Relaxed structures from a DFT study of the etch step *Ga + *OH + HF(g) + HF(g) → *Ga-F + HF(g) + H2O(g) (HF turning OH into H2O, with a second HF as the proton's relay) on GaAs(110), with one OH on each top Ga and one H on each top As

They can include metastable forms and reference structures, such as a clean host or a free molecule. Learned potentials proposed many of the starting structures, and made any amorphous part.

A slab (As30F2Ga30H26O12), relaxed in r2SCAN+rVV10 with the first 42 atoms held:
100
Lattice="11.9803 0 0 0 11.2952 0 0 0 27.5" pbc="T T F"
H 0.693 4.458 6.005
H 4.683 4.457 6.003
H 8.671 4.458 6
H 0.688 10.106 6.002
H 4.677 10.106 6
H 8.676 10.107 6.001
O 3.862 4.509 6.504
O 7.853 4.507 6.505
O 11.853 4.505 6.507
O 3.858 10.156 6.504
O 7.857 10.155 6.505
O 11.848 10.156 6.504
H 2.028 2.266 6.864
H 6.022 2.264 6.863
H 10.014 2.266 6.864
H 2.027 7.912 6.863
H 6.022 7.912 6.863
H 10.016 7.911 6.863
Ga 0.007 5.607 7.942
Ga 4 5.609 7.94
Ga 7.993 5.608 7.94
Ga 0.006 11.257 7.94
Ga 3.999 11.257 7.94
Ga 7.994 11.256 7.94
As 2.003 1.36 8.065
As 5.997 1.359 8.065
As 9.991 1.36 8.066
As 2.004 7.007 8.065
As 5.997 7.007 8.065
As 9.991 7.006 8.065
Ga 1.995 2.848 10.015
Ga 5.989 2.847 10.014
Ga 9.982 2.848 10.015
As 0 4.254 9.992
As 3.993 4.253 9.988
As 7.986 4.253 9.988
Ga 1.995 8.495 10.015
Ga 5.989 8.495 10.014
Ga 9.983 8.493 10.014
As -0.001 9.901 9.988
As 3.993 9.901 9.988
As 7.987 9.9 9.988
Ga 3.998 0.008 11.984
Ga 11.969 0.003 11.993
As 1.994 1.416 11.988
As 5.997 1.407 11.983
As 9.978 1.412 12
Ga 7.992 5.647 11.992
Ga 4.002 5.663 11.987
Ga 11.966 5.655 11.991
As 1.992 7.064 11.987
As 5.997 7.069 12.001
As 9.98 7.072 11.998
Ga 7.99 11.276 12.01
Ga 5.988 2.843 13.95
Ga 1.995 2.915 13.914
Ga 1.982 8.522 13.942
Ga 9.999 2.81 14.005
As 7.998 4.222 13.976
As 4.01 4.276 13.992
As 11.96 4.272 13.996
Ga 5.992 8.457 14.017
Ga 9.987 8.463 14.01
As 4.002 9.89 13.98
As 7.988 9.871 14.026
As 11.965 9.91 14.005
Ga 3.941 0.066 15.918
As 5.995 1.368 15.899
As 1.977 1.463 15.852
As 1.991 7.064 15.876
As 9.98 1.318 15.979
Ga 7.981 5.537 16.025
As 5.974 6.948 15.97
As 9.985 6.95 15.959
Ga 0.055 11.285 16.042
Ga 0.054 5.601 16.072
Ga 3.92 5.598 16.073
Ga 7.956 11.217 16.075
H 2.048 2.322 17.082
H 5.994 2.288 17.085
H 1.971 7.96 17.083
H 9.986 2.253 17.158
H 6.031 7.873 17.158
H 9.927 7.868 17.152
O 7.935 4.254 17.306
O 0.203 4.501 17.491
O 3.414 4.595 17.49
O 7.88 10.084 17.479
O 0.542 10.234 17.455
O 3.81 10.304 17.473
H 1.128 4.474 17.777
H 2.897 10.267 17.798
H 4.027 3.944 17.854
H 11.827 10.075 18.1
H 7.251 10.397 18.145
H 8.099 4.572 18.198
H 4.656 10.735 18.324
F 4.41 2.166 18.892
F 5.429 11.203 18.915
H 4.856 1.321 18.989

A slab (As30F2Ga30H26O12), relaxed in r2SCAN+rVV10 with the first 42 atoms held:
100
Lattice="11.9803 0 0 0 11.2952 0 0 0 27.5" pbc="T T F"
H 0.693 4.458 6.005
H 4.683 4.457 6.003
H 8.671 4.458 6
H 0.688 10.106 6.002
H 4.677 10.106 6
H 8.676 10.107 6.001
O 3.862 4.509 6.504
O 7.853 4.507 6.505
O 11.853 4.505 6.507
O 3.858 10.156 6.504
O 7.857 10.155 6.505
O 11.848 10.156 6.504
H 2.028 2.266 6.864
H 6.022 2.264 6.863
H 10.014 2.266 6.864
H 2.027 7.912 6.863
H 6.022 7.912 6.863
H 10.016 7.911 6.863
Ga 0.007 5.607 7.942
Ga 4 5.609 7.94
Ga 7.993 5.608 7.94
Ga 0.006 11.257 7.94
Ga 3.999 11.257 7.94
Ga 7.994 11.256 7.94
As 2.003 1.36 8.065
As 5.997 1.359 8.065
As 9.991 1.36 8.066
As 2.004 7.007 8.065
As 5.997 7.007 8.065
As 9.991 7.006 8.065
Ga 1.995 2.848 10.015
Ga 5.989 2.847 10.014
Ga 9.982 2.848 10.015
As 0 4.254 9.992
As 3.993 4.253 9.988
As 7.986 4.253 9.988
Ga 1.995 8.495 10.015
Ga 5.989 8.495 10.014
Ga 9.983 8.493 10.014
As -0.001 9.901 9.988
As 3.993 9.901 9.988
As 7.987 9.9 9.988
Ga 4 0.009 11.982
Ga 11.968 0.003 11.993
As 1.993 1.41 11.99
As 5.997 1.415 11.982
As 9.976 1.413 12.001
Ga 11.975 5.636 12.007
Ga 3.985 5.664 11.987
Ga 8.002 5.663 11.978
As 1.987 7.07 11.99
As 5.993 7.062 11.997
As 9.993 7.072 11.998
Ga 7.988 11.279 12.008
Ga 5.99 2.916 13.902
Ga 1.982 8.531 13.946
Ga 1.996 2.843 13.965
Ga 9.986 2.806 14.011
As 11.974 4.239 14.015
As 3.975 4.275 13.991
As 8.014 4.255 13.963
Ga 5.988 8.448 14.011
Ga 9.989 8.466 14.007
As 4.011 9.891 13.976
As 7.982 9.871 14.025
As 11.961 9.91 14.003
As 6.025 1.474 15.839
Ga 4.071 0.059 15.921
As 2.015 1.358 15.914
As 1.984 7.084 15.883
As 9.995 1.307 15.984
Ga 7.992 5.548 16.027
As 5.965 6.929 15.963
As 9.999 6.955 15.956
Ga 7.931 11.28 16.038
Ga 0.062 5.597 16.073
Ga 3.895 5.598 16.07
Ga 0.047 11.22 16.076
H 2.045 2.272 17.105
H 6.008 2.332 17.072
H 1.965 7.982 17.089
H 9.973 2.244 17.161
H 6.007 7.852 17.152
H 10.012 7.873 17.151
O 7.965 4.264 17.31
O 4.274 10.265 17.444
O 0.203 4.504 17.497
O 3.347 4.626 17.493
O 0.119 10.073 17.47
O 7.386 10.26 17.458
H 5.204 10.247 17.731
H 3.876 3.888 17.819
H 1.13 4.481 17.778
H 8.084 10.018 18.074
H 0.745 10.375 18.142
H 8.235 4.569 18.181
H 3.462 10.704 18.322
F 3.96 2.036 18.775
H 3.419 1.257 18.937
F 2.721 11.204 18.93

A slab (As30F2Ga30H26O12), relaxed in r2SCAN+rVV10 with the first 42 atoms held:
100
Lattice="11.9803 0 0 0 11.2952 0 0 0 27.5" pbc="T T F"
H 0.693 4.458 6.005
H 4.683 4.457 6.003
H 8.671 4.458 6
H 0.688 10.106 6.002
H 4.677 10.106 6
H 8.676 10.107 6.001
O 3.862 4.509 6.504
O 7.853 4.507 6.505
O 11.853 4.505 6.507
O 3.858 10.156 6.504
O 7.857 10.155 6.505
O 11.848 10.156 6.504
H 2.028 2.266 6.864
H 6.022 2.264 6.863
H 10.014 2.266 6.864
H 2.027 7.912 6.863
H 6.022 7.912 6.863
H 10.016 7.911 6.863
Ga 0.007 5.607 7.942
Ga 4 5.609 7.94
Ga 7.993 5.608 7.94
Ga 0.006 11.257 7.94
Ga 3.999 11.257 7.94
Ga 7.994 11.256 7.94
As 2.003 1.36 8.065
As 5.997 1.359 8.065
As 9.991 1.36 8.066
As 2.004 7.007 8.065
As 5.997 7.007 8.065
As 9.991 7.006 8.065
Ga 1.995 2.848 10.015
Ga 5.989 2.847 10.014
Ga 9.982 2.848 10.015
As 0 4.254 9.992
As 3.993 4.253 9.988
As 7.986 4.253 9.988
Ga 1.995 8.495 10.015
Ga 5.989 8.495 10.014
Ga 9.983 8.493 10.014
As -0.001 9.901 9.988
As 3.993 9.901 9.988
As 7.987 9.9 9.988
As 1.995 1.406 11.996
As 5.995 1.406 11.972
As 9.979 1.409 11.998
Ga 11.979 5.638 12.006
Ga 3.976 5.665 11.983
Ga 8.004 5.678 11.968
As 1.987 7.078 11.996
As 5.986 7.065 11.999
As 9.998 7.077 11.996
Ga 3.996 11.29 12.006
Ga 7.99 11.278 12.005
Ga 11.973 11.293 11.991
Ga 6 2.944 13.854
As 8.018 4.279 13.949
Ga 1.984 2.824 13.984
Ga 9.975 2.813 13.997
As 11.97 4.232 14.009
As 3.966 4.262 13.973
Ga 5.993 8.445 14.018
Ga 1.981 8.514 13.975
Ga 10 8.473 14.004
As 4.011 9.887 14.034
As 7.986 9.868 14.018
As 11.972 9.915 14.003
As 6.035 1.517 15.782
Ga 4.074 0.122 15.947
As 1.985 7.035 15.898
As 1.978 1.344 15.957
As 9.968 1.326 15.969
Ga 8.009 5.556 16.029
As 5.968 6.917 15.961
As 10.003 6.969 15.953
Ga 7.913 11.294 16.011
Ga 0.042 5.58 16.067
Ga 3.911 5.564 16.056
Ga 11.964 11.212 16.094
H 6.057 2.372 17.016
H 2.034 2.264 17.144
H 2.005 7.913 17.12
H 10.029 7.888 17.146
H 9.953 2.254 17.152
H 5.995 7.835 17.156
O 7.984 4.272 17.31
O 7.331 10.285 17.429
O 0.105 4.47 17.486
O 3.434 4.529 17.462
O 11.786 10.076 17.476
H 5.314 10.373 17.74
O 4.387 10.67 17.656
H 4.057 3.868 17.785
H 1.007 4.435 17.835
H 0.638 9.922 17.946
H 8.393 4.539 18.138
H 7.999 10.081 18.091
H 3.253 9.915 18.227
H 4.312 0.789 18.481
F 2.411 9.505 18.523
F 4.232 1.702 18.759

A slab (As30FGa30H23O11), relaxed in r2SCAN+rVV10 with the first 42 atoms held:
95
Lattice="11.9803 0 0 0 11.2952 0 0 0 27.5" pbc="T T F"
H 0.693 4.458 6.005
H 4.683 4.457 6.003
H 8.671 4.458 6
H 0.688 10.106 6.002
H 4.677 10.106 6
H 8.676 10.107 6.001
O 3.862 4.509 6.504
O 7.853 4.507 6.505
O 11.853 4.505 6.507
O 3.858 10.156 6.504
O 7.857 10.155 6.505
O 11.848 10.156 6.504
H 2.028 2.266 6.864
H 6.022 2.264 6.863
H 10.014 2.266 6.864
H 2.027 7.912 6.863
H 6.022 7.912 6.863
H 10.016 7.911 6.863
Ga 0.007 5.607 7.942
Ga 4 5.609 7.94
Ga 7.993 5.608 7.94
Ga 0.006 11.257 7.94
Ga 3.999 11.257 7.94
Ga 7.994 11.256 7.94
As 2.003 1.36 8.065
As 5.997 1.359 8.065
As 9.991 1.36 8.066
As 2.004 7.007 8.065
As 5.997 7.007 8.065
As 9.991 7.006 8.065
Ga 1.995 2.848 10.015
Ga 5.989 2.847 10.014
Ga 9.982 2.848 10.015
As 0 4.254 9.992
As 3.993 4.253 9.988
As 7.986 4.253 9.988
Ga 1.995 8.495 10.015
Ga 5.989 8.495 10.014
Ga 9.983 8.493 10.014
As -0.001 9.901 9.988
As 3.993 9.901 9.988
As 7.987 9.9 9.988
Ga -0.001 0.002 11.993
Ga 3.995 0.008 11.985
Ga 7.984 0.001 11.991
As 1.996 1.417 11.997
As 5.993 1.417 12
As 9.983 1.419 11.989
Ga 3.998 5.635 12.003
Ga 7.979 5.649 11.991
Ga 0.001 5.657 11.988
As 2.002 7.06 11.992
As 5.987 7.065 11.994
As 9.98 7.064 11.994
Ga 9.984 2.882 13.944
Ga 1.991 2.848 13.979
Ga 5.998 2.816 14.006
As 4.003 4.236 14.014
As 0.006 4.268 13.991
As 7.974 4.259 13.997
Ga 1.989 8.49 13.971
Ga 6 8.49 13.974
Ga 9.977 8.49 13.977
As 3.994 9.882 13.97
As 7.989 9.906 14
As 11.977 9.901 14.001
As 1.986 1.355 15.936
As 9.991 1.42 15.885
As 2.006 7.007 15.92
As 5.996 7.02 15.932
As 9.987 7.005 15.931
As 6.016 1.306 15.966
Ga 0.004 5.612 16.047
Ga 3.982 11.257 15.979
Ga 11.944 11.275 16.037
Ga 4.005 5.61 16.051
Ga 7.987 5.611 16.05
Ga 8.057 11.242 16.066
H 2.041 2.262 17.134
H 10.029 2.313 17.095
H 2.031 7.92 17.116
H 6.002 7.935 17.128
H 9.999 7.914 17.129
H 5.991 2.222 17.159
F 3.84 10.124 17.348
O 3.863 4.505 17.482
O 7.826 4.484 17.462
O 11.875 4.493 17.47
O 8.209 10.122 17.474
O 11.647 10.196 17.47
H 9.109 10.145 17.825
H 0.711 4.471 17.98
H 4.672 4.471 18.002
H 8.614 4.464 18.015
H 0.429 10.101 18.05

A slab (As30FGa30H23O11), relaxed in r2SCAN+rVV10 with the first 42 atoms held:
95
Lattice="11.9803 0 0 0 11.2952 0 0 0 27.5" pbc="T T F"
H 0.69 4.46 6
H 4.68 4.46 6
H 8.67 4.46 6
H 0.69 10.11 6
H 4.68 10.11 6
H 8.68 10.11 6
O 3.86 4.51 6.5
O 7.85 4.51 6.51
O 11.85 4.51 6.51
O 3.86 10.16 6.5
O 7.86 10.15 6.5
O 11.85 10.16 6.5
H 2.03 2.27 6.86
H 6.02 2.26 6.86
H 10.01 2.27 6.86
H 2.03 7.91 6.86
H 6.02 7.91 6.86
H 10.02 7.91 6.86
Ga 0.01 5.61 7.94
Ga 4 5.61 7.94
Ga 7.99 5.61 7.94
Ga 0.01 11.26 7.94
Ga 4 11.26 7.94
Ga 7.99 11.26 7.94
As 2 1.36 8.07
As 6 1.36 8.06
As 9.99 1.36 8.07
As 2 7.01 8.07
As 6 7.01 8.06
As 9.99 7.01 8.06
Ga 2 2.85 10.02
Ga 5.99 2.85 10.01
Ga 9.98 2.85 10.02
As 0 4.25 9.99
As 3.99 4.25 9.99
As 7.99 4.25 9.99
Ga 2 8.49 10.01
Ga 5.99 8.49 10.01
Ga 9.98 8.49 10.01
As 0 9.9 9.99
As 3.99 9.9 9.99
As 7.99 9.9 9.99
Ga 0 0.002 11.993
Ga 3.995 0.007 11.987
Ga 7.984 0.002 11.991
As 1.996 1.417 11.998
As 5.993 1.418 11.996
As 9.984 1.419 11.992
Ga 3.997 5.636 12.004
Ga 7.981 5.645 11.994
Ga 0 5.654 11.986
As 2.001 7.057 11.99
As 5.988 7.061 11.991
As 9.981 7.062 11.991
Ga 5.997 2.816 14.004
Ga 1.992 2.852 13.977
Ga 9.984 2.874 13.953
As 4.004 4.238 14.013
As 0.004 4.266 13.992
As 7.975 4.256 14.002
Ga 1.988 8.487 13.97
Ga 6 8.487 13.971
Ga 9.978 8.491 13.973
As 3.995 9.879 13.97
As 7.988 9.904 13.996
As 11.979 9.901 14.001
As 1.988 1.361 15.931
As 9.993 1.406 15.895
As 2.006 7.005 15.92
As 5.998 7.021 15.932
As 9.988 7.009 15.928
As 6.014 1.306 15.962
Ga 0.002 5.612 16.046
Ga 3.979 11.258 15.977
Ga 11.955 11.27 16.042
Ga 4.007 5.611 16.053
Ga 7.99 5.613 16.052
Ga 8.051 11.235 16.062
H 2.046 2.264 17.132
H 10.024 2.301 17.104
H 2.029 7.92 17.115
H 6.005 7.939 17.125
H 10.002 7.919 17.124
H 5.991 2.221 17.155
F 3.825 10.13 17.35
O 3.87 4.504 17.483
O 7.837 4.493 17.47
O 11.862 4.492 17.468
O 8.167 10.1 17.462
O 11.704 10.191 17.481
H 9.04 10.147 17.87
H 0.692 4.472 17.987
H 4.679 4.475 18.004
H 8.633 4.468 18.01
H 0.508 10.103 18.032

A slab (As30FGa30H23O11), relaxed in r2SCAN+rVV10 with the first 42 atoms held:
95
Lattice="11.9803 0 0 0 11.2952 0 0 0 27.5" pbc="T T F"
H 0.693 4.458 6.005
H 4.683 4.457 6.003
H 8.671 4.458 6
H 0.688 10.106 6.002
H 4.677 10.106 6
H 8.676 10.107 6.001
O 3.862 4.509 6.504
O 7.853 4.507 6.505
O 11.853 4.505 6.507
O 3.858 10.156 6.504
O 7.857 10.155 6.505
O 11.848 10.156 6.504
H 2.028 2.266 6.864
H 6.022 2.264 6.863
H 10.014 2.266 6.864
H 2.027 7.912 6.863
H 6.022 7.912 6.863
H 10.016 7.911 6.863
Ga 0.007 5.607 7.942
Ga 4 5.609 7.94
Ga 7.993 5.608 7.94
Ga 0.006 11.257 7.94
Ga 3.999 11.257 7.94
Ga 7.994 11.256 7.94
As 2.003 1.36 8.065
As 5.997 1.359 8.065
As 9.991 1.36 8.066
As 2.004 7.007 8.065
As 5.997 7.007 8.065
As 9.991 7.006 8.065
Ga 1.995 2.848 10.015
Ga 5.989 2.847 10.014
Ga 9.982 2.848 10.015
As 0 4.254 9.992
As 3.993 4.253 9.988
As 7.986 4.253 9.988
Ga 1.995 8.495 10.015
Ga 5.989 8.495 10.014
Ga 9.983 8.493 10.014
As -0.001 9.901 9.988
As 3.993 9.901 9.988
As 7.987 9.9 9.988
Ga 3.995 0.008 11.986
Ga 7.985 0.003 11.988
Ga 11.975 0.003 11.994
As 1.994 1.417 11.993
As 5.992 1.42 11.998
As 9.981 1.42 11.997
Ga 3.997 5.649 11.991
Ga 7.986 5.642 11.999
Ga 11.976 5.654 11.992
As 1.997 7.062 11.992
As 5.992 7.061 11.99
As 9.98 7.063 11.995
Ga 5.997 2.83 13.997
Ga 1.994 2.872 13.956
Ga 9.985 2.85 13.98
As 4.004 4.251 13.994
As 7.985 4.253 14.012
As 11.976 4.266 13.998
Ga 1.984 8.494 13.967
Ga 5.993 8.48 13.975
Ga 9.982 8.489 13.978
As 3.994 9.885 13.976
As 7.985 9.89 13.981
As 11.975 9.906 14.001
As 6.017 1.323 15.947
As 1.998 1.393 15.905
As 9.998 1.356 15.926
As 2.01 7.012 15.914
As 5.998 7.012 15.935
As 9.994 7.015 15.937
Ga 4.004 5.608 16.037
Ga 8.027 11.211 16.033
Ga 3.98 11.283 15.975
Ga 0.011 5.618 16.053
Ga 8 5.616 16.06
Ga 0.021 11.262 16.054
H 6.01 2.232 17.146
H 2.057 2.285 17.114
H 10 2.26 17.129
H 2.029 7.921 17.113
H 5.992 7.936 17.122
H 9.998 7.937 17.126
O 3.854 4.467 17.441
O 8.055 9.971 17.353
F 3.803 10.192 17.378
O 7.87 4.482 17.472
O 11.893 4.516 17.489
O 11.95 10.171 17.499
H 0.75 4.461 17.961
H 4.606 4.508 18.04
H 0.81 10.15 17.968
H 8.632 4.531 18.057
H 8.578 10.241 18.114
